Relaxed structures: C4F12P2

Hydrostatic pressure was applied to C4F12P2. The atoms and the lattice relaxed at each pressure.

C4F12P2 (P-1), relaxed in rVV10:
{"group": "P-1", "cell": {"a": 5.043, "b": 6.682, "c": 7.958, "alpha": 111.99, "beta": 97.26, "gamma": 100.22}, "sites": [["C", "2i", 0.0619, 0.198, 0.3142], ["C", "2i", 0.296, 0.2296, 0.7896], ["F", "2i", 0.096, 0.7524, 0.8086], ["F", "2i", 0.1004, 0.3433, 0.8405], ["F", "2i", 0.221, 0.3938, 0.4494], ["F", "2i", 0.2357, 0.0833, 0.2234], ["F", "2i", 0.4057, 0.1908, 0.9363], ["F", "2i", 0.4994, 0.6346, 0.2424], ["P", "2i", 0.172, 0.9512, 0.573]]}

C4F12P2 (P-1), relaxed in HSE06+D3(BJ):
{"group": "P-1", "cell": {"a": 5.198, "b": 6.878, "c": 8.125, "alpha": 111.06, "beta": 98.48, "gamma": 100.56}, "sites": [["C", "2i", 0.0558, 0.1917, 0.319], ["C", "2i", 0.2906, 0.2225, 0.7824], ["F", "2i", 0.0989, 0.7556, 0.7949], ["F", "2i", 0.1081, 0.333, 0.8244], ["F", "2i", 0.2135, 0.0834, 0.2287], ["F", "2i", 0.214, 0.3739, 0.4496], ["F", "2i", 0.3864, 0.1831, 0.925], ["F", "2i", 0.4928, 0.3482, 0.7553], ["P", "2i", 0.1657, 0.9565, 0.5739]]}

C4F12P2 (P-1), at 0.5 GPa, relaxed in r2SCAN+D3(BJ):
{"group": "P-1", "cell": {"a": 4.968, "b": 6.605, "c": 7.893, "alpha": 112.54, "beta": 97.93, "gamma": 99.12}, "sites": [["C", "2i", 0.056, 0.1961, 0.3157], ["C", "2i", 0.2983, 0.2287, 0.7923], ["F", "2i", 0.1033, 0.3445, 0.8427], ["F", "2i", 0.1036, 0.7432, 0.7983], ["F", "2i", 0.2175, 0.0748, 0.216], ["F", "2i", 0.2258, 0.3844, 0.4521], ["F", "2i", 0.4021, 0.1837, 0.9364], ["F", "2i", 0.4946, 0.6365, 0.2331], ["P", "2i", 0.1737, 0.9517, 0.5722]]}

C4F12P2 (P-1), at 0.5 GPa, relaxed in rVV10:
{"group": "P-1", "cell": {"a": 4.967, "b": 6.609, "c": 7.885, "alpha": 112.18, "beta": 96.94, "gamma": 100.12}, "sites": [["C", "2i", 0.0628, 0.1999, 0.3134], ["C", "2i", 0.2977, 0.2312, 0.7913], ["F", "2i", 0.0966, 0.7503, 0.8104], ["F", "2i", 0.0976, 0.3449, 0.8439], ["F", "2i", 0.2232, 0.398, 0.4497], ["F", "2i", 0.24, 0.0836, 0.2216], ["F", "2i", 0.41, 0.192, 0.9385], ["F", "2i", 0.4965, 0.6302, 0.241], ["P", "2i", 0.1743, 0.9503, 0.5725]]}

C4F12P2 (P-1), at 0.5 GPa, relaxed in HSE06+D3(BJ):
{"group": "P-1", "cell": {"a": 5.055, "b": 6.728, "c": 7.985, "alpha": 111.65, "beta": 97.82, "gamma": 100.18}, "sites": [["C", "2i", 0.0576, 0.1955, 0.317], ["C", "2i", 0.2935, 0.2263, 0.7868], ["F", "2i", 0.1005, 0.751, 0.7982], ["F", "2i", 0.1034, 0.3373, 0.8333], ["F", "2i", 0.2179, 0.3819, 0.4497], ["F", "2i", 0.2207, 0.0835, 0.224], ["F", "2i", 0.3957, 0.1855, 0.9298], ["F", "2i", 0.4968, 0.3571, 0.7584], ["P", "2i", 0.1694, 0.9546, 0.5734]]}

C4F12P2 (P-1), at 1 GPa, relaxed in r2SCAN+D3(BJ):
{"group": "P-1", "cell": {"a": 4.902, "b": 6.534, "c": 7.825, "alpha": 112.46, "beta": 97.44, "gamma": 99.48}, "sites": [["C", "2i", 0.0566, 0.1991, 0.3148], ["C", "2i", 0.3006, 0.2307, 0.7929], ["F", "2i", 0.1012, 0.3445, 0.8459], ["F", "2i", 0.1051, 0.7416, 0.8008], ["F", "2i", 0.2226, 0.0783, 0.2151], ["F", "2i", 0.2263, 0.3906, 0.4516], ["F", "2i", 0.4096, 0.1854, 0.9367], ["F", "2i", 0.4928, 0.6302, 0.2341], ["P", "2i", 0.1758, 0.9513, 0.5715]]}

C4F12P2 (P-1), at 1 GPa, relaxed in rVV10:
{"group": "P-1", "cell": {"a": 4.907, "b": 6.554, "c": 7.832, "alpha": 112.3, "beta": 96.72, "gamma": 100.02}, "sites": [["C", "2i", 0.0627, 0.2013, 0.3128], ["C", "2i", 0.2988, 0.2325, 0.7923], ["F", "2i", 0.0948, 0.3458, 0.8459], ["F", "2i", 0.0984, 0.7485, 0.8115], ["F", "2i", 0.2245, 0.4009, 0.4497], ["F", "2i", 0.2423, 0.0838, 0.2198], ["F", "2i", 0.4133, 0.1931, 0.94], ["F", "2i", 0.4946, 0.6267, 0.2403], ["P", "2i", 0.1764, 0.9497, 0.572]]}

C4F12P2 (P-1), at 1 GPa, relaxed in HSE06+D3(BJ):
{"group": "P-1", "cell": {"a": 4.966, "b": 6.639, "c": 7.902, "alpha": 111.88, "beta": 97.3, "gamma": 100.07}, "sites": [["C", "2i", 0.0586, 0.1969, 0.3151], ["C", "2i", 0.2948, 0.2293, 0.7883], ["F", "2i", 0.0993, 0.34, 0.8371], ["F", "2i", 0.1016, 0.7499, 0.8014], ["F", "2i", 0.2199, 0.3863, 0.4484], ["F", "2i", 0.2259, 0.083, 0.2211], ["F", "2i", 0.4007, 0.1884, 0.932], ["F", "2i", 0.4986, 0.3632, 0.7587], ["P", "2i", 0.1719, 0.954, 0.5732]]}

C4F12P2 (P-1), at 1.5 GPa, relaxed in r2SCAN+D3(BJ) (doubtful):
{"group": "P-1", "cell": {"a": 4.849, "b": 6.48, "c": 7.774, "alpha": 112.47, "beta": 97.11, "gamma": 99.62}, "sites": [["C", "2i", 0.057, 0.201, 0.3141], ["C", "2i", 0.3019, 0.2321, 0.7934], ["F", "2i", 0.0989, 0.3447, 0.8481], ["F", "2i", 0.1062, 0.7404, 0.8024], ["F", "2i", 0.2262, 0.0801, 0.2142], ["F", "2i", 0.2269, 0.3947, 0.4514], ["F", "2i", 0.4142, 0.1867, 0.9374], ["F", "2i", 0.4915, 0.6258, 0.2344], ["P", "2i", 0.1775, 0.9509, 0.571]]}

C4F12P2 (P-1), at 1.5 GPa, relaxed in rVV10:
{"group": "P-1", "cell": {"a": 4.864, "b": 6.509, "c": 7.783, "alpha": 112.37, "beta": 96.55, "gamma": 100.05}, "sites": [["C", "2i", 0.0633, 0.203, 0.3127], ["C", "2i", 0.3002, 0.2331, 0.7932], ["F", "2i", 0.0936, 0.346, 0.848], ["F", "2i", 0.0986, 0.7469, 0.8126], ["F", "2i", 0.2256, 0.4041, 0.4504], ["F", "2i", 0.2452, 0.0849, 0.2195], ["F", "2i", 0.4165, 0.1932, 0.9411], ["F", "2i", 0.4926, 0.624, 0.2395], ["P", "2i", 0.1778, 0.9489, 0.5714]]}

C4F12P2 (P-1), at 1.5 GPa, relaxed in HSE06+D3(BJ):
{"group": "P-1", "cell": {"a": 4.906, "b": 6.574, "c": 7.836, "alpha": 111.98, "beta": 97.01, "gamma": 100.13}, "sites": [["C", "2i", 0.0594, 0.1989, 0.3142], ["C", "2i", 0.2971, 0.2308, 0.7896], ["F", "2i", 0.0981, 0.341, 0.8405], ["F", "2i", 0.1022, 0.7484, 0.8034], ["F", "2i", 0.2213, 0.3906, 0.4484], ["F", "2i", 0.2297, 0.0841, 0.2198], ["F", "2i", 0.4066, 0.1895, 0.9334], ["F", "2i", 0.499, 0.6325, 0.2409], ["P", "2i", 0.1737, 0.9531, 0.5727]]}
